Relaxed structures: Fm-3m Pt(100) on P63/mmc Ti2InN(10-10)

11 cells of Pt(100) on 2 of Ti2InN(10-10), with [013] along [1-210]; the film is strained by +3.3% and −2.5% in the plane and −0.2% along its normal. The learned potential PET-MAD placed the film on the substrate, for up to three pairs of terminations. DFT then relaxed up to 6 Å on each side of the interface, with the rest of the substrate held and the rest of the film rigid, and the same atoms of each slab alone.

The interface (In20N20Pt66Ti40), relaxed in r2SCAN+rVV10:
146
Lattice="-6.1299 0 0 -3.0649 -13.9992 0 0 0 38.4" pbc="T T F"
In -6.125 -3.501 6.503
In -3.06 -3.501 6.503
Ti -4.598 -5.873 7.724
Ti -1.534 -5.873 7.724
Ti -4.591 -1.134 7.725
Ti -1.526 -1.134 7.725
N -6.13 -6.998 8.401
N -3.065 -6.998 8.401
N -6.129 -0.005 8.394
N -3.064 -0.005 8.394
Ti -7.661 -12.967 9.338
Ti -4.596 -12.967 9.338
Ti -7.66 -8.037 9.34
Ti -4.596 -8.037 9.34
In -4.597 -3.5 9.274
In -1.532 -3.5 9.274
In -6.128 -10.502 9.875
In -3.063 -10.502 9.875
Ti -6.132 -5.874 10.25
Ti -3.067 -5.874 10.25
Ti -6.129 -1.125 10.248
Ti -3.064 -1.125 10.248
N -7.662 -13.982 11.116
N -4.597 -13.982 11.116
N -7.663 -7.015 11.116
N -4.598 -7.015 11.116
In -6.13 -3.499 11.935
In -3.065 -3.499 11.935
Ti -6.13 -12.871 11.978
Ti -3.065 -12.871 11.978
Ti -6.129 -8.132 11.978
Ti -3.064 -8.132 11.978
In -7.662 -10.499 12.836
In -4.597 -10.499 12.836
Ti -4.597 -5.877 12.836
Ti -1.532 -5.877 12.836
Ti -4.597 -1.123 12.836
Ti -1.532 -1.123 12.836
N -6.13 -7 13.721
N -3.065 -7 13.721
N -3.065 0 13.721
N 0 0 13.721
Ti -7.662 -12.877 14.605
Ti -4.597 -12.877 14.605
Ti -7.662 -8.122 14.605
Ti -4.597 -8.122 14.605
In -4.597 -3.5 14.605
In -1.532 -3.5 14.605
In -6.155 -10.507 15.471
In -3.041 -10.492 15.471
Ti -6.112 -5.876 15.455
Ti -3.045 -5.88 15.457
Ti -6.149 -1.124 15.455
Ti -3.086 -1.12 15.457
N -7.69 -13.992 16.355
N -4.631 -13.98 16.35
N -7.636 -7.006 16.355
N -4.566 -7.018 16.35
Ti -3.109 -12.921 17.249
Ti -6.088 -8.079 17.248
Ti -6.173 -12.916 17.313
Ti -3.024 -8.083 17.312
In -6.131 -3.501 17.4
In -3.066 -3.5 17.383
In -4.598 -10.499 17.984
Ti -4.526 -5.863 18.024
Ti -1.476 -5.848 18.042
Ti -4.657 -1.152 18.041
Ti -1.606 -1.138 18.023
In -7.664 -10.5 18.22
N -6.03 -6.853 18.954
N -2.96 -6.808 19.006
N -3.173 -0.194 19.006
N -0.103 -0.149 18.954
Ti -7.819 -13.27 20.018
Ti -7.51 -7.732 20.018
Ti -4.711 -13.843 20.414
Ti -4.489 -7.161 20.413
In -5.964 -11.067 20.517
In -3.236 -9.937 20.518
Pt -3.835 -5.395 22.027
Pt -2.303 -1.61 22.027
Pt -3.938 -11.988 22.086
Pt -5.265 -9.016 22.085
Pt -6.413 -6.543 22.063
Pt -5.854 -0.461 22.063
Pt -6.558 -13.144 22.219
Pt -2.644 -7.86 22.219
Pt -1.325 -4.099 22.193
Pt -4.814 -2.906 22.193
Pt -7.666 -10.503 22.425
Pt -5.603 -4.773 24.118
Pt -3.07 -3.504 24.136
Pt -0.536 -2.234 24.118
Pt -4.681 -13.727 24.155
Pt -8.368 -12.445 24.21
Pt -5.779 -11.174 24.185
Pt -3.425 -9.832 24.184
Pt -6.965 -8.561 24.209
Pt -4.523 -7.279 24.154
Pt -2.014 -6.023 24.159
Pt -4.124 -0.984 24.159
Pt -6.535 -13.07 26.121
Pt -4.04 -11.782 26.142
Pt -7.667 -10.504 26.11
Pt -5.165 -9.226 26.142
Pt -2.67 -7.939 26.12
Pt -6.298 -6.668 26.121
Pt -3.799 -5.404 26.123
Pt -1.271 -4.136 26.097
Pt -4.868 -2.873 26.097
Pt -2.341 -1.606 26.123
Pt -5.971 -0.341 26.121
Pt -4.742 -13.687 28.061
Pt -8.364 -12.415 28.061
Pt -5.856 -11.142 28.061
Pt -3.349 -9.869 28.061
Pt -6.971 -8.597 28.061
Pt -4.463 -7.324 28.061
Pt -1.956 -6.051 28.061
Pt -5.578 -4.779 28.061
Pt -3.07 -3.506 28.061
Pt -0.562 -2.233 28.061
Pt -4.185 -0.961 28.061
Pt -6.552 -13.054 30.017
Pt -4.044 -11.782 30.017
Pt -7.667 -10.509 30.017
Pt -5.159 -9.236 30.017
Pt -2.651 -7.964 30.017
Pt -6.273 -6.691 30.017
Pt -3.766 -5.418 30.017
Pt -1.258 -4.146 30.017
Pt -4.88 -2.873 30.017
Pt -2.373 -1.6 30.017
Pt -5.995 -0.328 30.017
Pt -4.741 -13.691 31.924
Pt -8.363 -12.418 31.924
Pt -5.856 -11.146 31.924
Pt -3.348 -9.873 31.924
Pt -6.97 -8.6 31.924
Pt -4.462 -7.328 31.924
Pt -1.955 -6.055 31.924
Pt -5.577 -4.782 31.924
Pt -3.069 -3.51 31.924
Pt -0.562 -2.237 31.924
Pt -4.184 -0.964 31.924

The strained slab of Fm-3m Pt(100) alone (Pt66), relaxed in r2SCAN+rVV10:
66
Lattice="-6.1299 0 0 -3.0649 -13.9992 0 0 0 23.04" pbc="T T F"
Pt -6.554 -13.052 6.684
Pt -4.048 -11.779 6.683
Pt -7.669 -10.507 6.682
Pt -5.162 -9.234 6.683
Pt -2.654 -7.961 6.682
Pt -6.277 -6.688 6.682
Pt -3.768 -5.416 6.682
Pt -1.261 -4.143 6.682
Pt -4.883 -2.87 6.683
Pt -2.375 -1.597 6.683
Pt -5.998 -0.325 6.682
Pt -4.745 -13.69 8.588
Pt -8.367 -12.417 8.586
Pt -5.859 -11.145 8.586
Pt -3.352 -9.872 8.586
Pt -6.974 -8.599 8.587
Pt -4.466 -7.327 8.586
Pt -1.958 -6.054 8.587
Pt -5.58 -4.781 8.586
Pt -3.073 -3.508 8.587
Pt -0.565 -2.236 8.587
Pt -4.187 -0.963 8.587
Pt -6.558 -13.053 10.541
Pt -4.05 -11.78 10.541
Pt -7.672 -10.508 10.541
Pt -5.165 -9.235 10.541
Pt -2.657 -7.962 10.541
Pt -6.279 -6.69 10.542
Pt -3.772 -5.417 10.542
Pt -1.264 -4.144 10.542
Pt -4.886 -2.871 10.542
Pt -2.379 -1.599 10.542
Pt -6 -0.326 10.542
Pt -4.746 -13.689 12.495
Pt -8.368 -12.416 12.495
Pt -5.861 -11.144 12.495
Pt -3.353 -9.871 12.495
Pt -6.975 -8.598 12.495
Pt -4.467 -7.326 12.495
Pt -1.96 -6.053 12.495
Pt -5.582 -4.78 12.495
Pt -3.074 -3.508 12.495
Pt -0.567 -2.235 12.495
Pt -4.189 -0.963 12.495
Pt -6.556 -13.056 14.451
Pt -4.048 -11.783 14.451
Pt -7.671 -10.511 14.451
Pt -5.163 -9.238 14.451
Pt -2.655 -7.965 14.451
Pt -6.277 -6.693 14.451
Pt -3.77 -5.42 14.451
Pt -1.262 -4.147 14.451
Pt -4.884 -2.875 14.451
Pt -2.377 -1.602 14.451
Pt -5.999 -0.329 14.451
Pt -4.745 -13.693 16.358
Pt -8.367 -12.42 16.358
Pt -5.86 -11.147 16.358
Pt -3.352 -9.875 16.358
Pt -6.974 -8.602 16.358
Pt -4.466 -7.329 16.358
Pt -1.959 -6.057 16.358
Pt -5.581 -4.784 16.358
Pt -3.073 -3.511 16.358
Pt -0.566 -2.239 16.358
Pt -4.188 -0.966 16.358
